Relaxed surfaces of LiPdH (P4/mmm)

Miller indices refer to the conventional cell with roughly a = 2.8 Å, c = 3.8 Å. A slab's termination, or an adsorbate's site, needn't be the most stable one. Unless it was free, the lattice is the bulk crystal's, which may come from another functional.

A (001) slab (8 H, 8 Li and 8 Pd atoms), relaxed in r2SCAN+rVV10:
24
Lattice="3.9162 0 0 0 3.9162 0 0 0 29.8702" pbc="T T F"
Li 0 0 7.28
H 1.958 1.958 8.961
Pd 1.958 0 9.112
Pd 0 1.958 9.112
H 0 0 9.154
Li 1.958 1.958 10.971
Li 0 0 11.056
H 0 0 12.995
Pd 1.958 0 12.995
Pd 0 1.958 12.995
H 1.958 1.958 12.965
Li 0 0 14.944
Li 1.958 1.958 14.927
H 0 0 16.905
Pd 1.958 0 16.875
Pd 0 1.958 16.875
H 1.958 1.958 16.875
Li 1.958 1.958 18.815
Li 0 0 18.899
H 1.958 1.958 20.716
Pd 1.958 0 20.759
Pd 0 1.958 20.759
H 0 0 20.909
Li 1.958 1.958 22.59

A (211) slab (20 H, 20 Li and 20 Pd atoms), relaxed in r2SCAN+rVV10:
60
Lattice="6.1921 0 0 1.2384 8.1791 0 0 0 26.0827" pbc="T T F"
H 1.474 6.262 7.313
H 3.927 2.207 7.358
Li 3.919 0.226 7.515
Li 1.395 4.305 7.455
Pd 5.58 2.361 7.95
Pd 3.122 6.41 7.97
H 1.099 2.521 8.274
H 4.866 6.575 8.325
Li 1.126 0.588 8.676
Pd 2.964 2.601 8.786
Li 4.876 4.602 8.826
Pd 6.723 6.676 8.792
H 2.627 7.101 9.713
Li 4.93 1.195 10.08
Li 2.435 5.162 10.077
Pd 0.685 3.165 10.183
Pd 4.407 7.267 10.171
H 6.257 7.357 10.43
H 2.61 3.237 10.464
Li 2.426 1.455 11.226
Pd 4.252 3.507 11.234
Pd 1.797 7.603 11.205
Li 6.164 5.561 11.256
H 6.019 3.661 11.674
H 3.908 7.821 11.876
Li 3.696 5.967 12.442
Li 6.201 1.89 12.473
Pd 1.88 3.938 12.531
Pd 5.607 8.037 12.532
H 1.259 8.168 12.944
H 3.695 4.137 13.139
Pd 1.835 0.187 13.552
Li 3.707 2.235 13.61
Pd 5.538 4.267 13.551
Li 1.257 6.337 13.641
H 1.045 4.484 14.207
H 3.888 0.464 14.408
Pd 5.656 0.619 14.849
Li 4.982 6.743 14.827
Li 1.29 2.67 14.857
Pd 3.157 4.702 14.878
H 1.106 0.888 15.619
H 4.889 4.948 15.653
Pd 3.03 0.96 15.9
Pd 6.739 5.037 15.911
Li 4.978 2.93 16.003
Li 2.518 7.142 16.006
H 2.327 5.204 16.369
Pd 0.752 1.525 17.297
Pd 4.423 5.628 17.291
Li 6.27 7.702 17.257
Li 2.589 3.537 17.407
H 2.617 1.604 17.808
H 6.28 5.729 17.758
Pd 4.327 1.765 18.133
Pd 1.832 5.895 18.113
Li 5.988 3.899 18.568
Li 3.558 7.999 18.628
H 5.981 1.918 18.725
H 3.479 6.042 18.77

A (101) slab (14 H, 14 Li and 14 Pd atoms), relaxed in r2SCAN+rVV10:
42
Lattice="5.5252 0 0 2.7494 4.7926 0 0 0 30.082" pbc="T T F"
H 1.57 0.91 7.449
Li 7.038 4.076 7.995
Li 3.08 1.784 8.187
Pd 5.83 1.713 8.428
Pd 4.387 4.204 8.428
H 4.526 2.621 9.105
H 8.25 4.778 9.488
Li 1.433 0.83 10.533
Pd 4.175 0.802 10.53
Pd 2.773 3.222 10.53
Li 5.592 3.239 10.525
H 2.877 1.666 11.479
H 6.841 3.962 11.797
Li 0.01 0.006 12.772
Pd 2.771 0.002 12.803
Pd 1.381 2.402 12.803
Li 4.137 2.396 12.755
H 1.437 0.832 13.806
H 5.44 3.151 13.999
Li 2.723 1.577 15.041
Pd 5.486 1.577 15.041
Pd 4.098 3.973 15.041
Li 6.86 3.973 15.041
H 0.005 0.003 16.083
H 4.009 2.322 16.276
Li 1.309 0.758 17.327
Pd 4.065 0.752 17.279
Li 5.436 3.149 17.31
Pd 2.675 3.152 17.279
H 6.88 3.985 18.285
H 2.569 1.488 18.603
Li 4.013 2.324 19.549
Pd 6.796 2.353 19.552
Pd 5.423 4.725 19.552
Li 8.128 4.708 19.557
H 5.47 3.168 20.593
H 0.92 0.533 20.977
Pd 5.142 1.441 21.654
Pd 3.809 3.743 21.654
Li 2.366 1.371 21.895
Li 6.683 3.87 22.087
H 3.876 2.245 22.633

A (211) slab (10 H, 10 Li and 10 Pd atoms), relaxed in r2SCAN+rVV10 with the first 12 atoms held:
30
Lattice="4.7811 0 0 -1.5734 5.2964 0 0 0 25.4926" pbc="T T F"
H 3.193 3.858 10.681
Pd 0.787 0.247 11.271
Li 0 2.896 11.271
H 1.589 1.934 11.861
Li 3.177 0.971 12.451
Pd 2.391 3.62 12.451
H 4.766 0.009 13.041
Pd 0.787 1.695 13.631
Li 0 4.344 13.631
H 1.589 3.381 14.222
Li 3.177 2.419 14.812
Pd 2.391 5.067 14.812
H 0.101 4.5 7.333
Li 1.818 3.516 7.445
Pd 2.388 0.7 7.938
H 3.12 2.304 8.339
Li 0.031 1.37 8.701
Pd -0.739 3.973 8.864
H 1.552 0.562 9.692
Pd 2.389 2.217 10.142
Li 1.605 4.803 10.052
H -0.162 1.328 15.589
Pd 0.757 3.082 15.911
Li 1.634 0.469 16.005
Pd 3.857 1.392 17.243
Li 3.016 4.055 17.257
H -0.073 3.048 17.78
Pd 0.683 4.59 18.123
Li 1.373 1.87 18.517
H 3.02 0.775 18.675

A (212) slab (20 H, 20 Li and 20 Pd atoms), relaxed in r2SCAN+rVV10:
60
Lattice="6.7723 0 0 2.2862 8.4446 0 0 0 24.7322" pbc="T T F"
H 8.455 6.324 6.966
H 1.807 0.311 7.27
Pd 2.705 7.677 7.413
Li 2.949 4.879 7.515
Li 4.803 0.353 7.587
H 5.905 4.927 7.851
Pd 2.255 1.682 8.233
Pd 7.213 6.171 8.182
Li 7.005 3.458 8.35
H 3.171 3.12 8.515
Li 4.829 7.573 8.654
Pd 4.892 5.116 9.291
Pd 6.727 0.883 9.419
Li 4.58 2.42 9.611
H 6.215 6.704 9.563
Li 2.385 6.693 9.743
H 1.182 2.591 9.865
Pd 2.479 3.893 10.051
Pd 6.753 8.15 10.391
H 3.597 5.298 10.521
Li 2.267 1.176 10.728
Li 6.931 5.414 10.744
H 5.595 1.213 10.784
Pd 6.851 2.816 11.263
Pd 4.485 6.896 11.407
Li 6.758 0.046 11.875
H 3.435 0.143 11.896
Li 4.526 4.263 11.875
H 7.783 4.274 12.032
Pd 2.213 5.629 12.334
Pd 4.538 1.659 12.398
H 5.74 3.014 12.7
H 3.316 7.145 12.836
Li 2.225 3.025 12.858
Li 6.765 7.242 12.857
Pd 2.266 0.392 13.326
Pd 6.672 4.472 13.47
H 7.928 6.075 13.948
Li 6.593 1.874 13.988
Li 4.483 6.112 14.004
H 3.153 1.99 14.211
Pd 2.284 7.582 14.341
Pd 4.272 3.395 14.681
H 5.569 4.697 14.868
Li 4.366 0.595 14.989
Li 2.17 4.868 15.121
H 0.536 0.584 15.17
Pd 6.796 6.405 15.313
Pd 1.859 2.172 15.441
Li 4.208 8.16 16.078
H 3.58 4.168 16.217
Li 6.519 3.83 16.382
Pd 4.496 5.606 16.499
Pd 6.31 1.117 16.551
H 0.845 2.361 16.882
Li 1.947 6.935 17.146
Li 3.802 2.409 17.217
Pd 6.332 8.055 17.32
H 4.944 6.976 17.462
H 5.068 0.964 17.766

A (210) slab (20 H, 20 Li and 20 Pd atoms), relaxed in r2SCAN+rVV10:
60
Lattice="6.1921 0 0 0 7.7951 0 0 0 26.6642" pbc="T T F"
Li 0.316 0.017 7.008
H 0.212 5.882 7.279
H 0.235 1.946 7.358
Li 3.926 3.901 7.9
Pd 1.894 1.943 7.968
Pd 1.852 5.848 7.995
Li 3.637 7.787 8.158
H 3.61 1.962 8.278
H 3.599 5.826 8.376
Pd 5.439 1.861 8.813
Pd 5.468 5.939 8.817
Li 1.138 3.803 9.458
Li 1.221 0.099 9.615
H 1.367 5.828 9.822
Pd 3.176 1.95 10.342
Pd 3.159 5.85 10.337
H 5.085 1.947 10.612
H 5.014 5.863 10.585
Li 4.926 0.004 10.819
Li 4.913 3.905 10.794
Pd 0.541 1.968 11.403
Pd 0.55 5.837 11.394
H 2.302 1.957 11.911
Li 2.439 3.9 12.05
Li 2.474 0.008 12.092
H 2.655 5.848 12.107
Pd 4.372 1.956 12.801
Pd 4.364 5.851 12.818
H 0.022 5.852 13.217
Li 0.006 0.005 13.328
Li 6.186 3.903 13.336
H 6.17 1.954 13.447
Pd 1.828 1.953 13.846
Pd 1.82 5.853 13.863
Li 3.753 0.003 14.615
H 3.537 1.95 14.557
Li 3.718 3.906 14.573
H 3.891 5.855 14.753
Pd 5.642 1.94 15.271
Pd 5.651 5.865 15.261
Li 1.266 3.901 15.846
Li 1.279 0.007 15.87
H 1.178 1.966 16.079
H 1.107 5.845 16.052
Pd 3.033 1.953 16.327
Pd 3.016 5.847 16.322
H 4.825 1.931 16.842
Li 4.971 3.997 17.049
Li 5.054 7.701 17.206
Pd 0.724 2.042 17.847
Pd 0.753 5.759 17.851
H 2.593 1.929 18.288
H 2.582 5.86 18.386
Li 2.555 3.889 18.506
Pd 4.34 1.951 18.67
Pd 4.298 5.84 18.697
Li 2.266 0.004 18.764
H 5.957 5.844 19.306
H 5.98 1.985 19.386
Li 5.876 3.914 19.656

A (102) slab (20 H, 20 Li and 20 Pd atoms), relaxed in r2SCAN+rVV10:
60
Lattice="5.5384 0 0 0 6.7723 0 0 0 30.217" pbc="T T F"
Li 0 0.54 7.253
H 2.769 3.418 7.379
Pd 1.449 2.512 8.17
Pd 4.089 2.512 8.17
H 0 1.744 8.644
Li 2.769 4.854 8.55
H 2.769 1.007 8.735
Li 0 4.571 8.701
Pd 1.395 0.065 9.583
Pd 4.144 0.065 9.583
H 0 5.847 10.197
Li 2.769 2.329 10.313
Li 0 2.299 10.38
H 2.769 5.531 10.418
Pd 1.388 4.53 11.139
Pd 4.151 4.53 11.139
Li 2.769 0.018 11.909
H 0 3.521 11.861
Li 0 6.744 11.924
H 2.769 3.309 11.989
Pd 1.388 2.246 12.729
Pd 4.151 2.246 12.729
H 0 1.18 13.46
Li 0 4.484 13.521
Li 2.769 4.521 13.493
H 2.769 1.054 13.561
Pd 1.384 6.748 14.321
Pd 4.154 6.748 14.321
Li 0 2.204 15.116
Li 2.769 2.239 15.101
H 2.769 5.551 15.149
H 0 5.664 15.068
Pd 1.385 4.467 15.896
Pd 4.154 4.467 15.896
H 0 3.389 16.656
Li 0 6.694 16.724
Li 2.769 6.732 16.696
H 2.769 3.263 16.757
Pd 1.382 2.197 17.488
Pd 4.157 2.197 17.488
H 0 1.134 18.228
Li 0 4.425 18.308
Li 2.769 4.471 18.293
H 2.769 0.922 18.356
Pd 1.381 6.685 19.078
Pd 4.157 6.685 19.078
Li 2.769 2.144 19.837
H 0 5.684 19.799
Li 0 2.114 19.904
H 2.769 5.369 20.02
Pd 1.375 4.378 20.634
Pd 4.164 4.378 20.634
H 0 3.436 21.482
Li 2.769 6.644 21.516
H 2.769 2.699 21.573
Li 0 6.361 21.667
Pd 1.32 1.931 22.046
Pd 4.219 1.931 22.046
H 0 1.025 22.838
Li 2.769 3.903 22.964
